Relaxed structures: F-43m BN(110) on I-42d SiO2(110)

8 cells of BN(110) on 3 of SiO2(110), with [001] along [001]; the film is strained by +1.5% and +1.1% in the plane and −0.1% along its normal. The learned potential PET-MAD placed the film on the substrate, for up to three pairs of terminations. DFT then relaxed up to 6 Å on each side of the interface, with the rest of the substrate held and the rest of the film rigid, and the same atoms of each slab alone.

The interface (B88N88O66Si33), relaxed in r2SCAN+rVV10:
275
Lattice="-5.2997 5.0174 0 -4.4754 -10.0349 0 0 0 46.08" pbc="T T F"
O -3.749 -7.956 6.972
O -4.024 -2.938 6.972
O -4.299 2.079 6.972
Si -7.87 -2.54 7.827
Si -2.845 -2.54 7.827
Si -3.119 2.477 7.827
O -7.005 -6.091 8.106
O -7.28 -1.074 8.106
O -2.255 -1.074 8.106
O -7.041 -3.53 8.794
O -2.016 -3.53 8.794
O -2.291 1.488 8.794
Si -7.246 -5.047 9.317
Si -7.521 -0.03 9.317
Si -2.496 -0.03 9.317
O -8.75 -5.293 9.848
O -3.725 -5.293 9.848
O -4 -0.275 9.848
O -6.236 -5.298 10.544
O -6.51 -0.281 10.544
O -1.485 -0.281 10.544
Si -9.764 -5.018 11.07
Si -4.739 -5.018 11.07
Si -5.013 0 11.07
O -4.287 -8.507 11.558
O -4.562 -3.489 11.558
O -4.837 1.528 11.558
O -4.425 -6.001 12.309
O -4.7 -0.984 12.309
O -4.975 4.034 12.309
Si -4.613 -7.526 12.8
Si -4.888 -2.509 12.8
Si -5.162 2.509 12.8
O -6.125 -7.797 13.291
O -6.4 -2.779 13.291
O -1.375 -2.779 13.291
O -3.613 -7.797 14.037
O -3.888 -2.779 14.037
O -4.162 2.238 14.037
Si -7.4 -2.509 14.527
Si -2.375 -2.509 14.527
Si -2.65 2.509 14.527
O -6.938 -6.001 15.018
O -7.213 -0.984 15.018
O -2.188 -0.984 15.018
O -7.075 -3.492 15.764
O -2.05 -3.492 15.764
O -2.325 1.525 15.764
Si -7.263 -5.017 16.255
Si -2.238 -5.017 16.255
Si -2.513 0 16.255
O -8.775 -5.288 16.746
O -3.75 -5.288 16.746
O -4.025 -0.271 16.746
O -6.263 -5.288 17.491
O -6.537 -0.271 17.491
O -1.512 -0.271 17.491
Si -4.75 -5.017 17.982
Si -5.025 0 17.982
Si 0 0 17.982
O -4.288 -8.51 18.473
O -4.563 -3.492 18.473
O -4.837 1.525 18.473
O -4.425 -6.001 19.219
O -4.7 -0.984 19.219
O -4.975 4.034 19.219
Si -4.613 -7.526 19.709
Si -4.888 -2.509 19.709
Si -5.162 2.509 19.709
O -6.417 -2.803 20.105
O -6.123 -7.785 20.229
O -1.385 -2.679 20.231
O -3.629 -7.946 20.918
O -4.174 2.214 20.939
O -3.882 -2.691 20.977
Si -7.421 -2.544 21.331
Si -2.675 2.491 21.449
Si -2.356 -2.485 21.512
O -7.457 -0.969 21.651
O -6.989 -6.011 21.936
O -2.102 -1.044 22.22
O -1.995 -3.592 22.628
O -6.923 -3.454 22.567
O -2.428 1.507 22.694
Si -2.304 -5.122 23.001
Si -7.222 -4.942 23.108
Si -2.467 0.042 23.365
O -3.804 -5.194 23.598
O -8.76 -4.978 23.599
O -3.928 -0.374 23.932
O -6.571 -0.803 24.029
O -6.293 -5.295 24.393
O -1.35 0.17 24.575
Si -4.287 -9.371 24.819
Si -4.794 -4.785 24.787
Si -5.287 -0.209 24.808
O -4.194 -7.794 25.072
O -4.914 -3.222 25.087
O -5.677 1.291 25.148
B -4.684 -7.2 26.304
N -4.323 -5.59 26.317
N -8.791 -5.003 26.337
B -5.496 -2.75 26.306
N -5.144 -1.152 26.347
B -6.347 1.716 26.342
N -6.17 -7.499 26.429
N -2.536 -3.74 26.41
N -6.996 -3.105 26.402
N -3.409 0.641 26.492
N -6.067 3.211 26.464
B -2.893 -5.097 26.615
B -7.35 -4.473 26.585
B -2.059 1.152 26.618
B -4.719 3.59 26.642
B -3.737 -0.736 26.694
N -3.933 -7.776 27.629
B -6.813 -6.838 27.605
N -6.582 -5.271 27.614
B -5.04 -4.922 27.63
N -4.79 -3.379 27.632
B -3.242 -3.087 27.608
B -7.683 -2.447 27.594
B -1.454 -1.181 27.641
N -7.429 -0.886 27.615
B -5.893 -0.516 27.645
B -4.191 -9.297 27.685
N -2.989 -1.528 27.659
N -1.22 0.387 27.651
N -5.659 1.007 27.674
B -4.15 1.325 27.662
N -3.884 2.885 27.655
N -6.154 -7.445 28.948
B -4.599 -7.143 28.916
N -4.369 -5.573 28.911
N -8.799 -4.944 28.927
N -2.584 -3.695 28.946
N -7.017 -3.06 28.936
B -5.46 -2.755 28.915
N -5.232 -1.184 28.923
B -6.33 1.636 28.931
B -2.815 -5.247 28.952
B -7.247 -4.613 28.951
B -3.683 -0.865 28.969
N -3.449 0.702 28.964
B -1.907 1.028 28.961
N -6.104 3.211 28.959
B -4.567 3.52 28.963
N -3.931 -7.768 30.207
B -6.809 -6.827 30.207
N -6.581 -5.259 30.207
B -5.028 -4.946 30.207
B -9.459 -4.319 30.207
N -4.8 -3.378 30.207
B -3.246 -3.064 30.207
B -7.678 -2.437 30.207
N -3.018 -1.496 30.207
B -1.465 -1.183 30.207
N -7.449 -0.869 30.207
B -5.896 -0.555 30.207
N -1.237 0.385 30.207
N -5.668 1.012 30.207
B -4.115 1.326 30.207
N -3.887 2.894 30.207
N -6.147 -7.454 31.483
B -4.593 -7.141 31.483
N -4.365 -5.573 31.483
B -2.812 -5.259 31.483
N -8.796 -4.946 31.483
B -7.243 -4.632 31.483
N -2.584 -3.691 31.483
N -7.015 -3.064 31.483
B -5.462 -2.751 31.483
N -5.234 -1.183 31.483
B -3.681 -0.869 31.483
N -3.453 0.699 31.483
B -1.899 1.012 31.483
B -6.331 1.64 31.483
N -6.102 3.208 31.483
B -4.549 3.521 31.483
N -3.931 -7.768 32.759
B -6.809 -6.827 32.759
N -6.581 -5.259 32.759
B -5.028 -4.946 32.759
B -9.459 -4.319 32.759
N -4.8 -3.378 32.759
B -3.246 -3.064 32.759
B -7.678 -2.437 32.759
N -3.018 -1.496 32.759
B -1.465 -1.183 32.759
N -7.449 -0.869 32.759
B -5.896 -0.555 32.759
N -1.237 0.385 32.759
N -5.668 1.012 32.759
B -4.115 1.326 32.759
N -3.887 2.894 32.759
N -6.147 -7.454 34.034
B -4.593 -7.141 34.034
N -4.365 -5.573 34.034
B -2.812 -5.259 34.034
N -8.796 -4.946 34.034
B -7.243 -4.632 34.034
N -2.584 -3.691 34.034
N -7.015 -3.064 34.034
B -5.462 -2.751 34.034
N -5.234 -1.183 34.034
B -3.681 -0.869 34.034
N -3.453 0.699 34.034
B -1.899 1.012 34.034
B -6.331 1.64 34.034
N -6.102 3.208 34.034
B -4.549 3.521 34.034
N -3.931 -7.768 35.31
B -6.809 -6.827 35.31
N -6.581 -5.259 35.31
B -5.028 -4.946 35.31
B -9.459 -4.319 35.31
N -4.8 -3.378 35.31
B -3.246 -3.064 35.31
B -7.678 -2.437 35.31
N -3.018 -1.496 35.31
B -1.465 -1.183 35.31
N -7.449 -0.869 35.31
B -5.896 -0.555 35.31
N -1.237 0.385 35.31
N -5.668 1.012 35.31
B -4.115 1.326 35.31
N -3.887 2.894 35.31
N -6.148 -7.454 36.575
B -4.597 -7.137 36.559
N -4.366 -5.572 36.575
B -2.816 -5.255 36.559
N -8.797 -4.945 36.575
B -7.247 -4.628 36.559
N -2.585 -3.69 36.575
N -7.016 -3.063 36.575
B -5.466 -2.747 36.559
N -5.235 -1.182 36.575
B -3.684 -0.865 36.559
N -3.454 0.7 36.575
B -1.903 1.017 36.559
B -6.334 1.644 36.559
N -6.103 3.209 36.575
B -4.553 3.525 36.559
B -4.163 -9.332 37.901
N -3.914 -7.784 37.886
B -6.812 -6.824 37.901
N -6.564 -5.276 37.886
B -5.031 -4.942 37.901
N -4.782 -3.394 37.886
B -3.25 -3.061 37.901
B -7.681 -2.433 37.901
N -3.001 -1.513 37.886
B -1.469 -1.179 37.901
N -7.432 -0.886 37.886
B -5.9 -0.552 37.901
N -1.22 0.369 37.886
N -5.651 0.996 37.886
B -4.118 1.33 37.901
N -3.869 2.878 37.886
B -4.734 -7.008 38.892
B -2.952 -5.126 38.892
B -7.383 -4.499 38.892
B -5.602 -2.617 38.892
B -3.821 -0.736 38.892
B -2.039 1.146 38.892
B -6.471 1.773 38.892
B -4.689 3.654 38.892
N -6.098 -7.5 39.106
N -4.316 -5.618 39.106
N -8.747 -4.991 39.106
N -2.535 -3.737 39.106
N -6.966 -3.109 39.106
N -5.185 -1.228 39.106
N -3.403 0.654 39.106
N -6.053 3.162 39.106
